Relaxed crystal structures

SnNbF6 (I4/mmm), relaxed in r2SCAN+rVV10:
{"group": "I4/mmm", "cell": {"a": 5.522, "c": 16.056}, "sites": [["Sn", "4e", 0, 0, 0.3106], ["Nb", "4e", 0, 0, 0.0773], ["F", "8i", 0.2967, 0, 0], ["F", "16m", 0.2315, 0.2315, 0.1414]]}

SnNbF6 (P-1), relaxed in r2SCAN+rVV10:
{"group": "P-1", "cell": {"a": 4.659, "b": 5.505, "c": 5.841, "alpha": 95.08, "beta": 108.27, "gamma": 114.91}, "sites": [["Sn", "1a", 0, 0, 0], ["Nb", "1g", 0, 0.5, 0.5], ["F", "2i", 0.1019, 0.2562, 0.696], ["F", "2i", 0.2222, 0.4489, 0.272], ["F", "2i", 0.3983, 0.8488, 0.7496]]}

SnNbF6 (I4/m), relaxed in r2SCAN+rVV10:
{"group": "I4/m", "cell": {"a": 7.449, "c": 9.112}, "sites": [["Sn", "4e", 0, 0, 0.1775], ["Nb", "4c", 0.5, 0, 0], ["F", "16i", 0.3212, 0.0669, 0.144], ["F", "8h", 0.5943, 0.2336, 0]]}

SnNb2F12 (P-3), no spin, relaxed in r2SCAN+rVV10:
{"group": "P-3", "cell": {"a": 5.085, "c": 9.798}, "sites": [["Sn", "1a", 0, 0, 0], ["Nb", "2d", "1/3", "2/3", 0.2865], ["F", "6g", 0.0188, 0.3482, 0.3785], ["F", "6g", 0.0313, 0.6512, 0.1538]]}

SnNbF6 (R-3), relaxed in r2SCAN+rVV10:
{"group": "R-3", "cell": {"a": 4.916, "c": 33.5}, "sites": [["Sn", "6c", 0, 0, 0.3433], ["Nb", "6c", 0, 0, 0.1031], ["F", "18f", 0.6762, 0.9613, 0.0644], ["F", "18f", 0.3295, 0.01, 0.1305]]}

SnNbF6 (P-3), relaxed in r2SCAN+rVV10:
{"group": "P-3", "cell": {"a": 4.942, "c": 58.538}, "sites": [["Sn", "2d", "1/3", "2/3", 0.0072], ["Sn", "2d", "1/3", "2/3", 0.0559], ["Sn", "2c", 0, 0, 0.0695], ["F", "6g", 0.3384, 0.2768, 0.1], ["Nb", "2d", "2/3", "1/3", 0.1222], ["F", "6g", 0.9944, 0.3442, 0.1379], ["F", "6g", 0.3234, 0.3255, 0.1791], ["Nb", "2c", 0, 0, 0.1946], ["F", "6g", 0.3096, 0.017, 0.217], ["Sn", "2d", "1/3", "2/3", 0.2439], ["F", "6g", 0.3571, 0.3162, 0.2708], ["Nb", "2d", "2/3", "1/3", 0.2932], ["F", "6g", 0.3431, 0.0076, 0.3087], ["F", "6g", 0.3235, 0.3257, 0.3499], ["Nb", "2c", 0, 0, 0.3654], ["F", "6g", 0.3095, 0.0168, 0.3878], ["Sn", "2d", "1/3", "2/3", 0.4147], ["F", "6g", 0.3566, 0.3151, 0.4415], ["Nb", "2d", "2/3", "1/3", 0.4639], ["F", "6g", 0.3449, 0.0056, 0.4794]]}

SnNbF6 (C2/m), relaxed in r2SCAN+rVV10:
{"group": "C2/m", "cell": {"a": 11.446, "b": 7.221, "c": 4.96, "beta": 90.53}, "sites": [["Nb", "4g", 0, 0.2506, 0], ["Sn", "4i", 0.2528, 0, 0.5353], ["F", "4i", 0.0735, 0, 0.1587], ["F", "4i", 0.0325, 0.5, 0.7812], ["F", "8j", 0.1586, 0.32, 0.1588], ["F", "8j", 0.111, 0.1811, 0.697]]}

SnNbF6 (P42/nmc), relaxed in r2SCAN+rVV10:
{"group": "P4_2/nmc", "origin": 2, "cell": {"a": 7.343, "c": 8.153}, "sites": [["Sn", "4d", 0.25, 0.25, 0.1605], ["Nb", "4c", 0.75, 0.25, 0.0927], ["F", "8f", 0.5855, 0.4145, 0.25], ["F", "8g", 0.25, 0.002, 0.4881], ["F", "8g", 0.25, 0.5187, 0.0358]]}

SnNbF6 (Cmce), relaxed in r2SCAN+rVV10:
{"group": "Cmce", "cell": {"a": 10.41, "b": 7.888, "c": 10.397}, "sites": [["Sn", "8e", 0.25, 0.0814, 0.25], ["Nb", "8f", 0, 0.1623, 0.009], ["F", "8d", 0.164, 0, 0], ["F", "8f", 0, 0.9832, 0.1635], ["F", "16g", 0.1223, 0.2646, 0.1407], ["F", "16g", 0.1201, 0.2993, 0.9003]]}

SnNbF6 (Immm), relaxed in r2SCAN+rVV10:
{"group": "Immm", "cell": {"a": 5.886, "b": 7.255, "c": 10.76}, "sites": [["Sn", "4i", 0, 0, 0.244], ["Nb", "4g", 0, 0.3261, 0], ["F", "4f", 0.2834, 0.5, 0], ["F", "4j", 0.5, 0, 0.3398], ["F", "16o", 0.2063, 0.1867, 0.1186]]}

SnNbF6 (C2/m), relaxed in r2SCAN+rVV10:
{"group": "C2/m", "cell": {"a": 14.409, "b": 5.593, "c": 6.204, "beta": 119.79}, "sites": [["Nb", "4i", 0.0832, 0, 0.9802], ["Sn", "4i", 0.3569, 0, 0.4537], ["F", "4i", 0.0788, 0, 0.3173], ["F", "4g", 0, 0.2935, 0], ["F", "8j", 0.2099, 0.2161, 0.2098], ["F", "8j", 0.0932, 0.2346, 0.7439]]}

SnNbF6 (P21/c), relaxed in r2SCAN+rVV10:
{"group": "P2_1/a", "cell": {"a": 10.459, "b": 8.375, "c": 5.28, "beta": 82}, "sites": [["Nb", "4e", -0.0124, 0.2009, 0.8943], ["Sn", "4e", 0.3081, 0.9151, 0.5949], ["F", "4e", 0.1056, 0.0302, 0.0271], ["F", "4e", 0.1246, 0.3153, 0.0626], ["F", "4e", 0.8447, 0.1987, 0.7043], ["F", "4e", -0.003, 0.4233, 0.7333], ["F", "4e", 0.1142, 0.1781, 0.5589], ["F", "4e", 0.865, 0.2458, 0.2096]]}

ZrSnF6 (C2/m), no spin, relaxed in r2SCAN+rVV10:
{"group": "C2/m", "cell": {"a": 11.132, "b": 7.395, "c": 5.167, "beta": 90.32}, "sites": [["Zr", "4g", 0, 0.2512, 0], ["Sn", "4i", 0.2483, 0, 0.5232], ["F", "4i", 0.0828, 0, 0.1396], ["F", "4i", 0.0433, 0.5, 0.7936], ["F", "8j", 0.1575, 0.3185, 0.1852], ["F", "8j", 0.1054, 0.1813, 0.6897]]}

ZrSnF6 (Cmce), no spin, relaxed in r2SCAN+rVV10:
{"group": "Cmce", "cell": {"a": 10.412, "b": 8.237, "c": 10.299}, "sites": [["Sn", "8e", 0.25, 0.0613, 0.25], ["Zr", "8f", 0, 0.1866, 0.0108], ["F", "8d", 0.1553, 0, 0], ["F", "8f", 0, 0.9707, 0.1571], ["F", "16g", 0.1268, 0.254, 0.1542], ["F", "16g", 0.1229, 0.3259, 0.9099]]}

SnNbF6 (Cmce), relaxed in HSE06+D3:
{"group": "Cmce", "cell": {"a": 10.441, "b": 7.915, "c": 10.43}, "sites": [["Sn", "8e", 0.25, 0.0851, 0.25], ["Nb", "8f", 0, 0.1608, 0.0085], ["F", "8d", 0.1623, 0, 0], ["F", "8f", 0, 0.9842, 0.1618], ["F", "16g", 0.1213, 0.2642, 0.1387], ["F", "16g", 0.1189, 0.2969, 0.9002]]}

SnNbF6 (C2/m), relaxed in HSE06+D3:
{"group": "C2/m", "cell": {"a": 11.483, "b": 7.209, "c": 5.084, "beta": 90.36}, "sites": [["Nb", "4g", 0, 0.2504, 0], ["Sn", "4i", 0.2519, 0, 0.5425], ["F", "4i", 0.0702, 0, 0.1598], ["F", "4i", 0.0371, 0.5, 0.7916], ["F", "8j", 0.1539, 0.3185, 0.1714], ["F", "8j", 0.1142, 0.1822, 0.7128]]}

SnNbF6 (P-1), relaxed in HSE06+D3:
{"group": "P-1", "cell": {"a": 5.27, "b": 5.41, "c": 6.198, "alpha": 91.01, "beta": 116.75, "gamma": 116.84}, "sites": [["Sn", "1a", 0, 0, 0], ["Nb", "1g", 0, 0.5, 0.5], ["F", "2i", 0.1339, 0.2768, 0.7202], ["F", "2i", 0.146, 0.4167, 0.2774], ["F", "2i", 0.4376, 0.8594, 0.7264]]}

SnNbF6 (P21/c), relaxed in r2SCAN+rVV10:
{"group": "P2_1/c", "cell": {"a": 6.393, "b": 5.26, "c": 14.374, "beta": 107}, "sites": [["Sn", "4e", 0.1928, 0.1697, 0.2], ["Nb", "4e", 0.3992, 0.7028, 0.0061], ["F", "4e", 0.0058, 0.6331, 0.7259], ["F", "4e", 0.0884, 0.7364, 0.425], ["F", "4e", 0.2606, 0.7458, 0.6085], ["F", "4e", 0.2828, 0.1654, 0.5108], ["F", "4e", 0.3864, 0.4999, 0.8765], ["F", "4e", 0.4226, 0.5028, 0.4134]]}
